Relaxed point defects in Sn5W8O22 (P63/m)

Each is one defect in a periodic cell, named by the atoms that it adds and removes. Nearby atoms may have rearranged, and its site needn't be the most stable one. Unless it was free, the lattice is the bulk crystal's, which may come from another functional.

Ru in place of one W atom (O132RuSn30W47, charge -2), loosely relaxed in r2SCAN:
210
Lattice="11.6026 6.6988 0 0 13.3976 0 0 0 18.6323" pbc="T T T"
O 8.917 5.798 0.049
O 8.309 16.166 0.05
O 0.572 2.771 0.052
O 5.989 4.818 0.055
O 1.186 5.801 0.055
O 4.437 9.467 0.056
O 2.122 11.513 0.063
O 9.856 11.517 0.051
O 5.057 12.5 0.051
W 1.075 1.101 1.11
W 4.295 5.208 1.112
W 2.372 7.07 1.115
W 10.108 7.07 1.102
W 4.946 7.807 1.113
W 0.422 11.91 1.116
W 8.163 11.909 1.106
W 6.241 13.772 1.107
W 8.814 14.503 1.109
Sn 0.004 4.454 1.276
Sn 3.869 11.165 1.283
Sn 7.745 17.859 1.278
O 2.272 2.298 2.313
O 4.731 3.579 2.313
O 2.748 5.507 2.281
O 5.461 6.317 2.281
O 0.75 7.512 2.326
O 8.47 7.509 2.301
O 3.404 8.264 2.28
O 11.132 8.265 2.265
O 6.134 9.005 2.309
O 0.851 10.281 2.327
O 8.597 10.282 2.302
O 6.615 12.21 2.276
O 1.589 13.016 2.277
O 9.328 13.014 2.276
O 4.614 14.209 2.31
O 7.273 14.964 2.275
O 10.005 15.691 2.318
O 10.473 18.906 2.273
W 7.741 8.929 3.156
W 3.869 15.625 3.168
W 11.601 15.625 3.183
O 0 0.003 4.642
O 3.354 3.584 4.646
O 6.822 7.81 4.64
O 9.162 8.737 4.622
O 7.201 10.288 4.642
O 2.971 14.499 4.648
Sn 2.212 5.386 4.685
Sn 5.833 5.923 4.678
O 3.869 6.698 4.659
O 1.43 8.713 4.667
Sn 3.56 8.787 4.684
Sn 11.302 8.798 4.662
Sn 6.073 12.097 4.676
Sn 1.955 12.62 4.741
Sn 9.7 12.617 4.687
O 7.734 13.398 4.658
O 10.694 14.494 4.656
O 5.305 15.402 4.652
Sn 7.433 15.485 4.683
O 11.078 16.975 4.668
Sn 9.951 18.794 4.726
W 7.727 8.95 6.126
W 3.874 15.63 6.141
W -0.001 8.938 6.163
O 8.502 7.524 6.919
O 11.136 8.296 6.905
O 2.271 2.291 6.959
O 4.732 3.584 6.991
O 2.757 5.508 7.025
O 5.462 6.324 7.027
O 0.746 7.503 6.998
O 3.401 8.263 7.029
O 6.135 8.995 6.996
O 0.844 10.273 7.025
O 8.588 10.298 6.98
O 6.604 12.206 7.029
O 1.599 13.028 7.03
O 9.309 13.029 7.026
O 4.603 14.199 6.995
O 7.249 14.96 7.03
O 9.987 15.7 6.993
O 10.457 18.93 7.031
Sn 11.589 11.142 8.025
Sn 7.825 4.536 8.081
Sn 3.811 11.181 8.07
W 1.019 1.156 8.162
W 4.309 5.209 8.205
W 2.369 7.064 8.202
W 10.131 7.153 8.15
W 4.943 7.812 8.208
W 0.42 11.93 8.222
W 8.155 11.914 8.205
W 6.219 13.766 8.206
W 8.791 14.517 8.203
O 0.605 2.801 9.168
O 5.998 4.827 9.259
O 1.19 5.801 9.255
O 8.98 5.858 9.278
O 9.452 8.585 9.278
O 4.427 9.464 9.267
O 2.103 11.537 9.297
O 9.845 11.536 9.257
O 5.046 12.495 9.27
O 8.284 16.165 9.268
O 3.308 3.927 9.361
O 6.547 7.586 9.369
O 1.756 8.567 9.368
O 7.178 10.623 9.371
O 2.589 14.287 9.386
O 10.403 14.299 9.363
O 5.593 15.253 9.376
O 11.005 17.337 9.389
W 2.795 5.576 10.42
W 5.371 6.318 10.428
W 3.44 8.171 10.428
Ru 11.145 8.237 10.437
W 6.662 12.271 10.427
W 9.231 13.033 10.427
W 7.282 14.879 10.426
W 1.45 13.004 10.523
W 10.564 18.989 10.508
Sn 3.768 2.189 10.579
Sn 7.819 8.885 10.572
Sn 11.592 15.66 10.579
O 1.203 1.155 11.643
O 1.602 4.392 11.623
O 4.336 5.125 11.6
O 6.996 5.875 11.63
O 9.973 7.012 11.643
O 2.28 7.063 11.601
O 4.989 7.875 11.605
O 3.01 9.781 11.65
O 10.714 9.87 11.607
O 5.476 11.083 11.638
O 8.205 11.834 11.603
O 10.855 12.625 11.636
O 6.14 13.759 11.608
O 8.842 14.589 11.6
O 6.857 16.494 11.646
O 9.333 17.749 11.634
O 0.475 11.727 11.672
O 3.106 12.537 11.668
W 3.876 11.13 12.497
W 11.589 11.168 12.459
W 7.739 17.846 12.477
Sn 1.657 1.301 13.848
Sn 9.665 7.463 13.849
O 0.522 3.122 13.949
Sn 4.172 4.602 13.942
Sn 1.905 7.474 13.949
Sn 8.048 11.302 13.944
Sn 5.771 14.168 13.945
Sn 9.393 14.699 13.941
O 6.301 4.678 13.972
O 0.916 5.602 13.982
O 8.639 5.578 13.963
O 3.871 6.691 13.973
Sn 5.533 7.99 13.954
O 4.405 9.797 13.987
Sn 0.306 11.287 13.966
O 2.445 11.351 13.997
O 10.174 11.396 13.968
O 4.777 12.28 13.98
O 0.014 13.374 13.987
O 7.735 13.391 13.971
O 8.254 16.501 13.977
W 0.014 4.464 15.44
W 3.869 11.16 15.467
W 7.738 17.863 15.451
O 1.609 4.397 16.311
O 6.992 5.881 16.31
O 3.012 9.808 16.325
O 10.766 9.806 16.3
O 5.476 11.089 16.315
O 8.208 11.824 16.349
O 3.135 12.577 16.326
O 10.863 12.573 16.309
O 6.15 13.772 16.347
O 8.866 14.581 16.347
O 6.884 16.509 16.312
O 9.336 17.797 16.308
O 1.137 1.181 16.366
O 4.337 5.126 16.354
O 2.28 7.075 16.354
O 10.019 7.07 16.357
O 4.993 7.881 16.351
O 0.477 11.816 16.365
Sn 7.745 8.925 17.343
Sn 3.861 15.623 17.347
Sn 0.004 8.936 17.353
W 2.795 5.585 17.519
W 5.369 6.318 17.519
W 3.446 8.181 17.521
W 11.189 8.175 17.511
W 6.666 12.283 17.514
W 1.499 13.017 17.525
W 9.24 13.017 17.514
W 7.316 14.88 17.514
W 10.533 18.986 17.518
O 3.302 3.922 18.578
O 6.554 7.59 18.575
O 1.754 8.572 18.58
O 9.487 8.575 18.569
O 7.173 10.622 18.572
O 2.692 14.286 18.584
O 10.424 14.287 18.575
O 5.623 15.272 18.57
O 11.036 17.315 18.581

Ru in place of one W atom (O132RuSn30W47), loosely relaxed in r2SCAN:
210
Lattice="11.6026 6.6988 0 0 13.3976 0 0 0 18.6323" pbc="T T T"
O 8.925 5.806 0.047
O 4.443 9.469 0.049
O 0.577 2.77 0.051
O 5.989 4.82 0.05
O 1.189 5.806 0.051
O 2.122 11.519 0.058
O 9.857 11.517 0.055
O 5.059 12.504 0.052
O 8.314 16.167 0.051
W 1.08 1.111 1.111
W 4.299 5.209 1.11
W 2.373 7.074 1.111
W 10.108 7.075 1.105
W 4.95 7.811 1.11
W 0.43 11.909 1.114
W 8.167 11.908 1.114
W 6.24 13.774 1.111
W 8.819 14.508 1.113
Sn 0.009 4.464 1.276
Sn 3.878 11.161 1.279
Sn 7.742 17.861 1.273
O 2.269 2.306 2.316
O 4.732 3.584 2.321
O 2.75 5.511 2.278
O 5.463 6.32 2.279
O 0.751 7.515 2.327
O 8.478 7.509 2.309
O 3.407 8.267 2.277
O 11.138 8.268 2.277
O 6.14 9.003 2.315
O 0.861 10.285 2.325
O 8.6 10.282 2.32
O 6.617 12.211 2.281
O 1.59 13.019 2.286
O 9.33 13.017 2.283
O 4.613 14.213 2.315
O 7.275 14.965 2.28
O 10.01 15.697 2.322
O 10.48 18.911 2.279
W 3.868 2.233 3.165
W 0.007 8.931 3.176
W 7.741 8.926 3.163
O 6.832 7.8 4.649
O 9.17 8.711 4.646
Sn 11.301 8.789 4.64
O 2.966 14.497 4.65
O 3.345 3.576 4.659
Sn 2.209 5.388 4.661
Sn 5.829 5.916 4.651
O 3.867 6.697 4.655
O 11.597 6.701 4.656
O 1.429 8.725 4.667
Sn 3.563 8.786 4.667
O 7.213 10.276 4.662
Sn 6.078 12.09 4.661
Sn 1.956 12.618 4.672
Sn 9.704 12.619 4.666
O 7.738 13.394 4.658
O 10.695 14.51 4.664
O 5.302 15.405 4.657
Sn 7.439 15.482 4.657
O 11.078 16.988 4.663
Sn 9.939 18.793 4.65
W 7.734 8.934 6.131
W 3.882 15.616 6.132
W 11.593 15.647 6.15
O 2.272 2.26 6.989
O 4.717 3.573 6.997
O 2.741 5.511 7.025
O 5.455 6.318 7.031
O 0.739 7.532 6.996
O 8.498 7.498 6.964
O 3.399 8.265 7.033
O 11.141 8.282 7.035
O 6.145 8.983 6.997
O 0.832 10.308 7.016
O 8.593 10.275 6.994
O 6.611 12.197 7.033
O 1.565 13.033 7.045
O 9.321 13.013 7.036
O 4.616 14.195 6.984
O 7.262 14.954 7.034
O 9.992 15.702 6.998
O 10.46 18.934 7.051
Sn 11.586 11.151 8.03
Sn 7.731 17.854 8.027
Sn 3.836 11.166 8.056
W 1.098 1.149 8.228
W 4.287 5.208 8.199
W 2.359 7.072 8.199
W 10.088 7.121 8.188
W 4.94 7.806 8.205
W 0.409 11.934 8.219
W 8.157 11.9 8.208
W 6.232 13.76 8.205
W 8.804 14.502 8.203
O 0.623 2.777 9.21
O 8.895 5.814 9.246
O 5.977 4.815 9.256
O 1.178 5.802 9.253
O 9.448 8.554 9.333
O 4.426 9.465 9.266
O 2.087 11.54 9.28
O 9.849 11.517 9.263
O 5.049 12.492 9.264
O 8.291 16.16 9.261
O 3.296 3.923 9.362
O 6.543 7.588 9.377
O 1.747 8.574 9.369
O 7.174 10.614 9.377
O 2.688 14.268 9.362
O 10.411 14.293 9.372
O 5.611 15.259 9.369
O 11.011 17.355 9.379
W 2.781 5.578 10.423
W 5.362 6.314 10.428
W 3.434 8.177 10.428
Ru 11.161 8.186 10.402
W 6.656 12.27 10.431
W 9.235 13.017 10.433
W 7.298 14.875 10.428
W 10.461 19.014 10.443
W 1.477 13.033 10.495
Sn 3.842 2.231 10.601
Sn 7.76 8.906 10.613
Sn 11.59 15.65 10.589
O 1.219 1.186 11.578
O 1.594 4.386 11.622
O 4.325 5.121 11.593
O 6.982 5.874 11.638
O 9.991 7.028 11.613
O 2.27 7.067 11.596
O 4.98 7.874 11.599
O 2.999 9.793 11.645
O 10.73 9.813 11.615
O 5.454 11.086 11.634
O 0.437 11.825 11.599
O 8.2 11.826 11.602
O 3.099 12.549 11.623
O 10.854 12.581 11.639
O 6.142 13.763 11.601
O 8.851 14.58 11.599
O 6.865 16.501 11.638
O 9.318 17.777 11.596
W 3.863 11.139 12.495
W 11.59 11.138 12.467
W 7.724 17.851 12.485
Sn 1.663 1.307 13.925
Sn 9.655 7.476 13.942
O 0.525 3.108 13.956
Sn 4.168 4.604 13.969
O 6.307 4.678 13.969
O 0.911 5.584 13.97
O 8.648 5.583 13.955
O 3.865 6.691 13.971
Sn 1.897 7.469 13.958
Sn 5.525 7.994 13.967
O 4.392 9.809 13.971
Sn 0.302 11.305 14.006
Sn 8.043 11.302 13.97
O 2.437 11.379 13.979
O 10.174 11.373 13.967
O 4.769 12.288 13.968
O 0.012 13.393 13.976
O 7.739 13.392 13.974
Sn 5.777 14.171 13.966
Sn 9.399 14.696 13.958
O 8.264 16.51 13.963
W 0.012 4.47 15.446
W 3.873 11.168 15.463
W 7.745 17.862 15.453
O 1.609 4.398 16.306
O 4.34 5.128 16.349
O 7 5.882 16.303
O 2.283 7.077 16.349
O 10.024 7.075 16.347
O 4.996 7.883 16.346
O 3.015 9.814 16.312
O 10.761 9.81 16.301
O 5.476 11.095 16.307
O 3.137 12.585 16.317
O 10.866 12.579 16.306
O 6.155 13.775 16.348
O 6.892 16.51 16.306
O 9.347 17.797 16.302
O 1.138 1.185 16.353
O 0.478 11.826 16.351
O 8.21 11.825 16.352
O 8.87 14.581 16.35
Sn 7.743 8.933 17.348
Sn 0.005 8.929 17.353
Sn 3.873 15.63 17.35
W 2.797 5.586 17.515
W 5.375 6.321 17.514
W 3.448 8.186 17.515
W 11.188 8.187 17.51
W 6.667 12.284 17.517
W 1.509 13.022 17.521
W 9.244 13.018 17.518
W 7.32 14.884 17.515
W 10.535 18.985 17.516
O 3.304 3.926 18.577
O 6.557 7.59 18.574
O 1.759 8.576 18.576
O 9.495 8.577 18.572
O 7.173 10.625 18.579
O 2.691 14.288 18.582
O 10.427 14.287 18.58
O 5.629 15.275 18.575
O 11.04 17.324 18.578

Ru in place of one W atom (O132RuSn30W47, charge +2), loosely relaxed in r2SCAN:
210
Lattice="11.6026 6.6988 0 0 13.3976 0 0 0 18.6323" pbc="T T T"
O 5.983 4.822 0.049
O 8.926 5.81 0.045
O 4.44 9.47 0.047
O 0.57 2.771 0.05
O 1.186 5.811 0.051
O 2.116 11.526 0.052
O 9.851 11.52 0.057
O 5.056 12.509 0.056
O 8.311 16.168 0.056
W 1.076 1.117 1.106
W 4.295 5.213 1.11
W 2.369 7.078 1.112
W 10.101 7.073 1.102
W 4.944 7.813 1.107
W 0.43 11.91 1.11
W 8.163 11.91 1.117
W 6.238 13.775 1.115
W 8.816 14.51 1.118
Sn 0.004 4.478 1.276
Sn 7.732 4.463 1.274
Sn 3.877 11.161 1.278
O 2.26 2.315 2.31
O 4.73 3.585 2.318
O 2.747 5.514 2.282
O 5.459 6.322 2.28
O 0.748 7.514 2.329
O 8.47 7.502 2.302
O 3.405 8.269 2.28
O 11.135 8.27 2.286
O 6.134 9.007 2.313
O 0.861 10.288 2.319
O 8.597 10.279 2.323
O 6.614 12.212 2.288
O 1.588 13.024 2.286
O 9.328 13.018 2.289
O 4.607 14.213 2.319
O 7.272 14.967 2.288
O 10.007 15.7 2.327
O 10.48 18.913 2.282
W 3.858 2.237 3.154
W 0.007 8.935 3.172
W 7.734 8.92 3.151
Sn 2.217 5.386 4.646
Sn 5.827 5.92 4.638
O 6.83 7.807 4.648
O 9.175 8.698 4.639
Sn 3.562 8.79 4.645
Sn 11.289 8.772 4.576
Sn 6.078 12.099 4.644
Sn 1.963 12.613 4.618
O 2.959 14.5 4.64
Sn 7.449 15.479 4.643
Sn 9.935 18.785 4.604
O 3.352 3.577 4.655
O 3.864 6.697 4.655
O 11.601 6.696 4.655
O 1.427 8.73 4.668
O 7.223 10.276 4.666
Sn 9.706 12.621 4.653
O 7.743 13.395 4.662
O 10.694 14.513 4.668
O 5.301 15.399 4.663
O 11.079 16.99 4.659
W 7.736 8.952 6.116
W 3.903 15.611 6.113
W 11.593 15.648 6.148
O 2.263 2.239 6.975
O 4.705 3.567 7.001
O 2.742 5.516 7.031
O 5.46 6.31 7.04
O 0.743 7.541 7.002
O 8.525 7.497 6.952
O 3.411 8.269 7.041
O 6.167 8.976 7.006
O 0.821 10.322 7.023
O 8.597 10.279 6.994
O 6.611 12.205 7.041
O 9.329 13.011 7.046
O 4.617 14.199 6.988
O 7.269 14.966 7.044
O 9.994 15.702 7.001
O 11.154 8.31 7.067
O 1.584 13.019 7.054
O 10.461 18.933 7.057
Sn 7.71 17.843 8.041
Sn 3.864 11.153 8.05
Sn 11.582 11.185 8.055
W 1.121 1.157 8.182
W 4.282 5.208 8.199
W 2.366 7.082 8.199
W 10.07 7.126 8.157
W 4.951 7.804 8.207
W 0.409 11.936 8.223
W 8.156 11.904 8.209
W 6.233 13.768 8.208
W 8.811 14.505 8.206
O 0.61 2.741 9.246
O 5.975 4.811 9.265
O 1.179 5.811 9.259
O 8.918 5.859 9.263
O 9.493 8.571 9.334
O 4.441 9.465 9.27
O 2.097 11.536 9.28
O 9.848 11.513 9.271
O 5.047 12.504 9.267
O 8.302 16.168 9.268
O 3.29 3.92 9.366
O 6.556 7.584 9.379
O 1.753 8.579 9.373
O 7.171 10.617 9.381
O 2.653 14.296 9.401
O 10.418 14.287 9.376
O 5.616 15.272 9.376
O 11.027 17.359 9.399
W 2.781 5.583 10.433
W 5.365 6.316 10.432
W 3.441 8.181 10.433
Ru 11.173 8.153 10.377
W 6.655 12.282 10.436
W 9.236 13.014 10.444
W 7.311 14.88 10.436
W 1.526 13.024 10.499
W 10.455 18.994 10.469
Sn 3.886 2.274 10.614
Sn 7.742 8.928 10.616
Sn 11.599 15.613 10.602
O 1.141 1.174 11.567
O 1.598 4.384 11.627
O 4.327 5.113 11.59
O 6.99 5.879 11.638
O 2.272 7.073 11.596
O 10.007 7.069 11.584
O 4.99 7.876 11.6
O 3.002 9.798 11.65
O 10.737 9.805 11.611
O 5.45 11.093 11.633
O 8.196 11.826 11.604
O 0.418 11.891 11.615
O 3.094 12.55 11.613
O 10.858 12.576 11.641
O 6.144 13.773 11.602
O 8.859 14.581 11.603
O 6.881 16.515 11.637
O 9.335 17.795 11.6
W 7.716 4.466 12.505
W 3.874 11.125 12.512
W 11.588 11.129 12.468
Sn 1.659 1.323 14.026
O 0.52 3.109 13.972
Sn 4.161 4.61 13.991
O 6.311 4.686 13.963
O 0.911 5.583 13.977
O 8.657 5.589 13.964
O 3.864 6.692 13.973
O 11.601 6.712 13.971
Sn 1.895 7.468 13.979
Sn 9.637 7.494 14.03
Sn 5.526 7.989 13.992
O 4.388 9.815 13.969
Sn 0.316 11.335 14.033
Sn 8.046 11.308 13.989
O 2.434 11.399 13.978
O 10.174 11.375 13.969
O 4.769 12.29 13.97
O 7.74 13.398 13.981
Sn 5.779 14.176 13.99
Sn 9.396 14.7 13.988
O 8.265 16.517 13.969
W 0.006 4.479 15.453
W 3.871 11.179 15.474
W 7.749 17.861 15.465
O 1.129 1.19 16.338
O 1.603 4.399 16.312
O 4.336 5.13 16.346
O 6.998 5.885 16.3
O 2.278 7.08 16.347
O 10.02 7.079 16.339
O 4.992 7.886 16.343
O 3.011 9.821 16.307
O 10.752 9.814 16.306
O 5.472 11.099 16.312
O 0.473 11.838 16.335
O 3.135 12.599 16.319
O 10.86 12.589 16.309
O 6.887 16.513 16.309
O 9.35 17.793 16.309
O 8.205 11.83 16.354
O 6.15 13.779 16.352
O 8.866 14.585 16.353
Sn 7.73 8.941 17.35
Sn 3.88 2.242 17.353
Sn 0.001 8.921 17.353
W 2.792 5.588 17.515
W 5.37 6.324 17.514
W 3.443 8.188 17.515
W 11.18 8.197 17.512
W 6.664 12.288 17.523
W 1.508 13.028 17.521
W 9.24 13.022 17.522
W 7.316 14.886 17.522
W 10.533 18.984 17.517
O 3.3 3.931 18.578
O 6.552 7.592 18.573
O 1.756 8.579 18.577
O 9.494 8.577 18.57
O 7.167 10.629 18.583
O 2.682 14.293 18.577
O 10.424 14.288 18.585
O 5.627 15.278 18.581
O 11.039 17.331 18.574

Ru in place of one W atom (O132RuSn30W47, charge -3, atomic moments summing to 1 μB), loosely relaxed in r2SCAN:
210
Lattice="11.6026 6.6988 0 0 13.3976 0 0 0 18.6323" pbc="T T T"
O 5.977 4.823 0.044
O 8.921 5.815 0.042
O 8.305 16.165 0.047
O 0.579 2.781 0.06
O 1.173 5.813 0.059
O 4.433 9.477 0.06
O 2.121 11.523 0.06
O 9.85 11.51 0.065
O 5.048 12.5 0.062
W 1.074 1.113 1.108
W 4.282 5.218 1.098
W 2.372 7.075 1.107
W 10.11 7.084 1.097
W 4.939 7.805 1.107
W 0.421 11.918 1.106
W 8.158 11.915 1.112
W 6.239 13.775 1.108
W 8.809 14.501 1.102
Sn 0.002 4.468 1.271
Sn 7.735 4.47 1.255
Sn 3.866 11.165 1.283
O 2.268 2.306 2.322
O 4.723 3.584 2.31
O 2.741 5.512 2.277
O 5.454 6.317 2.275
O 0.74 7.513 2.32
O 8.476 7.518 2.309
O 3.401 8.266 2.283
O 11.136 8.271 2.275
O 6.135 9 2.318
O 0.855 10.285 2.316
O 8.594 10.284 2.323
O 6.611 12.214 2.285
O 1.586 13.021 2.282
O 9.324 13.02 2.282
O 4.61 14.214 2.32
O 7.271 14.967 2.277
O 10.004 15.7 2.313
O 10.476 18.917 2.273
W 3.868 2.237 3.171
W 7.735 8.931 3.17
W 11.6 15.632 3.17
O 3.35 3.587 4.657
Sn 2.213 5.389 4.693
Sn 5.829 5.924 4.689
O 3.867 6.7 4.659
O 6.827 7.804 4.656
O 1.43 8.708 4.655
O 9.165 8.706 4.656
Sn 3.558 8.786 4.685
Sn 11.295 8.784 4.692
O 7.213 10.282 4.657
Sn 6.08 12.086 4.684
Sn 1.964 12.624 4.682
Sn 9.697 12.62 4.69
O 0 13.396 4.657
O 7.733 13.397 4.66
O 2.959 14.505 4.657
O 10.691 14.503 4.656
O 5.299 15.411 4.658
Sn 7.427 15.483 4.688
O 11.08 16.979 4.657
Sn 9.95 18.785 4.687
W 3.865 2.236 6.157
W 0.001 8.923 6.155
W 7.739 8.932 6.155
O 2.264 2.318 6.991
O 4.736 3.577 6.998
O 2.753 5.509 7.022
O 5.462 6.328 7.026
O 0.734 7.496 6.989
O 8.461 7.505 6.996
O 3.399 8.269 7.028
O 11.129 8.259 7.024
O 6.136 9.017 6.995
O 0.874 10.27 6.994
O 8.613 10.277 6.99
O 6.614 12.205 7.028
O 1.593 13.02 7.024
O 9.324 13.022 7.024
O 4.598 14.206 6.999
O 7.267 14.963 7.034
O 10.009 15.706 7.002
O 10.485 18.899 7.023
Sn 0.004 4.464 8.043
Sn 3.869 11.163 8.049
Sn 7.732 17.856 8.064
W 1.063 1.112 8.204
W 4.297 5.221 8.21
W 2.376 7.062 8.207
W 10.107 7.06 8.209
W 4.94 7.816 8.209
W 0.433 11.906 8.205
W 8.17 11.914 8.205
W 6.236 13.767 8.208
W 8.81 14.503 8.218
O 0.566 2.779 9.244
O 1.179 5.799 9.245
O 9.859 11.511 9.238
O 5.982 4.831 9.267
O 8.927 5.795 9.263
O 4.429 9.473 9.265
O 2.123 11.525 9.262
O 5.056 12.495 9.265
O 8.3 16.159 9.272
O 3.31 3.926 9.366
O 6.549 7.6 9.375
O 1.746 8.562 9.374
O 9.479 8.564 9.363
O 7.185 10.623 9.371
O 2.676 14.304 9.37
O 10.424 14.291 9.371
O 5.615 15.268 9.375
O 11.045 17.319 9.372
W 5.361 6.34 10.432
W 3.433 8.182 10.431
W 6.671 12.275 10.431
W 1.503 13.034 10.427
W 7.3 14.87 10.432
W 10.542 18.979 10.428
W 2.725 5.538 10.495
W 11.167 8.274 10.493
W 9.31 12.979 10.492
Sn 3.846 2.256 10.599
Sn 7.773 8.936 10.603
Sn 11.597 15.603 10.602
O 1.14 1.192 11.615
O 1.676 4.413 11.59
O 4.338 5.126 11.604
O 6.989 5.885 11.642
O 2.264 7.092 11.618
O 10.007 7.073 11.602
O 4.98 7.891 11.611
O 10.711 9.734 11.583
O 3 9.818 11.642
O 5.47 11.086 11.645
O 0.478 11.838 11.605
O 8.201 11.807 11.617
O 3.135 12.592 11.643
O 10.823 12.612 11.582
O 6.151 13.762 11.61
O 8.863 14.582 11.603
O 6.877 16.504 11.644
O 9.337 17.794 11.642
W 3.868 11.166 12.483
W 7.735 17.861 12.483
Ru 0.01 4.471 12.662
Sn 1.702 1.278 13.917
Sn 4.144 4.628 13.921
Sn 1.917 7.546 13.926
Sn 9.667 7.493 13.915
Sn 5.53 8.01 13.945
Sn 0.304 11.308 13.944
Sn 7.988 11.282 13.929
Sn 5.774 14.179 13.948
Sn 9.393 14.674 13.923
O 0.603 3.043 14.017
O 6.299 4.674 13.973
O 8.634 5.602 13.971
O 0.934 5.722 14.046
O 3.873 6.717 13.97
O 4.395 9.817 13.978
O 2.436 11.381 13.977
O 10.06 11.355 14.034
O 4.77 12.297 13.978
O 0.014 13.39 13.968
O 7.723 13.389 13.971
O 8.27 16.514 13.974
W -0.001 4.481 15.311
W 7.733 4.466 15.447
W 3.868 11.166 15.459
O 1.59 4.452 16.311
O 4.321 5.135 16.348
O 6.977 5.88 16.305
O 10.022 7.093 16.346
O 3.006 9.82 16.318
O 10.8 9.802 16.306
O 5.466 11.091 16.316
O 0.475 11.834 16.35
O 3.133 12.586 16.315
O 10.821 12.553 16.316
O 6.89 16.505 16.309
O 9.335 17.813 16.305
O 1.152 1.189 16.352
O 2.266 7.105 16.353
O 4.987 7.894 16.351
O 8.188 11.808 16.358
O 6.143 13.769 16.351
O 8.864 14.573 16.351
Sn 3.858 2.247 17.344
Sn 7.748 8.936 17.346
Sn 11.594 15.62 17.347
W 2.761 5.592 17.491
W 5.352 6.328 17.512
W 3.439 8.188 17.521
W 11.196 8.218 17.488
W 6.66 12.283 17.522
W 1.504 13.028 17.519
W 9.248 12.996 17.497
W 7.314 14.873 17.513
W 10.536 18.999 17.508
O 3.289 3.93 18.569
O 6.549 7.594 18.573
O 1.746 8.582 18.582
O 9.493 8.588 18.567
O 7.165 10.621 18.586
O 2.69 14.296 18.582
O 10.422 14.285 18.574
O 5.618 15.274 18.573
O 11.034 17.33 18.571
